Relaxed structures: Pb2SnSiP4

In Pb2SnSiP4, every P atom was replaced by As or Sb. Each began in the structure of Pb2SnSiP4, and the atoms and the lattice relaxed within its symmetry.

Pb2SnSiP4 (I-4), unstable to distortion according to a learned potential, relaxed in MS0 (VASP):
{"group": "I-4", "cell": {"a": 6.779, "c": 8.826}, "sites": [["P", "8g", 0.1843, 0.2712, 0.3657], ["Pb", "2a", 0, 0, 0], ["Pb", "2d", 0, 0.5, 0.75], ["Si", "2c", 0, 0.5, 0.25], ["Sn", "2b", 0, 0, 0.5]]}

Pb2SnSiAs4 (I-4), unstable to distortion according to a learned potential, relaxed in PBEsol (VASP):
{"group": "I-4", "cell": {"a": 7.087, "c": 8.379}, "sites": [["As", "8g", 0.1962, 0.268, 0.3622], ["Pb", "2a", 0, 0, 0], ["Pb", "2d", 0, 0.5, 0.75], ["Si", "2c", 0, 0.5, 0.25], ["Sn", "2b", 0, 0, 0.5]]}

Pb2SnSiAs4 (I-4), unstable to distortion according to a learned potential, relaxed in MS0 (VASP):
{"group": "I-4", "cell": {"a": 6.983, "c": 9.11}, "sites": [["As", "8g", 0.1941, 0.2701, 0.3656], ["Pb", "2a", 0, 0, 0], ["Pb", "2d", 0, 0.5, 0.75], ["Si", "2c", 0, 0.5, 0.25], ["Sn", "2b", 0, 0, 0.5]]}

Pb2SnSiSb4 (I-4), unstable to distortion according to a learned potential, relaxed in PBEsol (VASP):
{"group": "I-4", "cell": {"a": 8.28, "c": 6.388}, "sites": [["Pb", "2a", 0, 0, 0], ["Pb", "2c", 0, 0.5, 0.25], ["Sb", "8g", 0.2255, 0.7349, 0.6486], ["Si", "2d", 0, 0.5, 0.75], ["Sn", "2b", 0, 0, 0.5]]}

Pb2SnSiSb4 (I-4), unstable to distortion according to a learned potential, relaxed in MS0 (VASP):
{"group": "I-4", "cell": {"a": 8.282, "c": 6.386}, "sites": [["Pb", "2a", 0, 0, 0], ["Pb", "2c", 0, 0.5, 0.25], ["Sb", "8g", 0.2269, 0.7349, 0.6475], ["Si", "2d", 0, 0.5, 0.75], ["Sn", "2b", 0, 0, 0.5]]}

Pb2SnSiAs4 (I-4), held on the lattice of Pb2SnSiP4, relaxed in r2SCAN (VASP):
{"group": "I-4", "cell": {"a": 6.819, "c": 8.612}, "sites": [["As", "8g", 0.1978, 0.2666, 0.3619], ["Pb", "2a", 0, 0, 0], ["Pb", "2d", 0, 0.5, 0.75], ["Si", "2c", 0, 0.5, 0.25], ["Sn", "2b", 0, 0, 0.5]]}

Pb2SnSiAs4 (I-4), held on the lattice of Pb2SnSiP4, relaxed in PBEsol (VASP):
{"group": "I-4", "cell": {"a": 6.845, "c": 8.137}, "sites": [["As", "8g", 0.2035, 0.2655, 0.3581], ["Pb", "2a", 0, 0, 0], ["Pb", "2d", 0, 0.5, 0.75], ["Si", "2c", 0, 0.5, 0.25], ["Sn", "2b", 0, 0, 0.5]]}

Pb2SnSiAs4 (I-4), held on the lattice of Pb2SnSiP4, relaxed in MS0 (VASP):
{"group": "I-4", "cell": {"a": 6.779, "c": 8.826}, "sites": [["As", "8g", 0.2004, 0.268, 0.3628], ["Pb", "2a", 0, 0, 0], ["Pb", "2d", 0, 0.5, 0.75], ["Si", "2c", 0, 0.5, 0.25], ["Sn", "2b", 0, 0, 0.5]]}
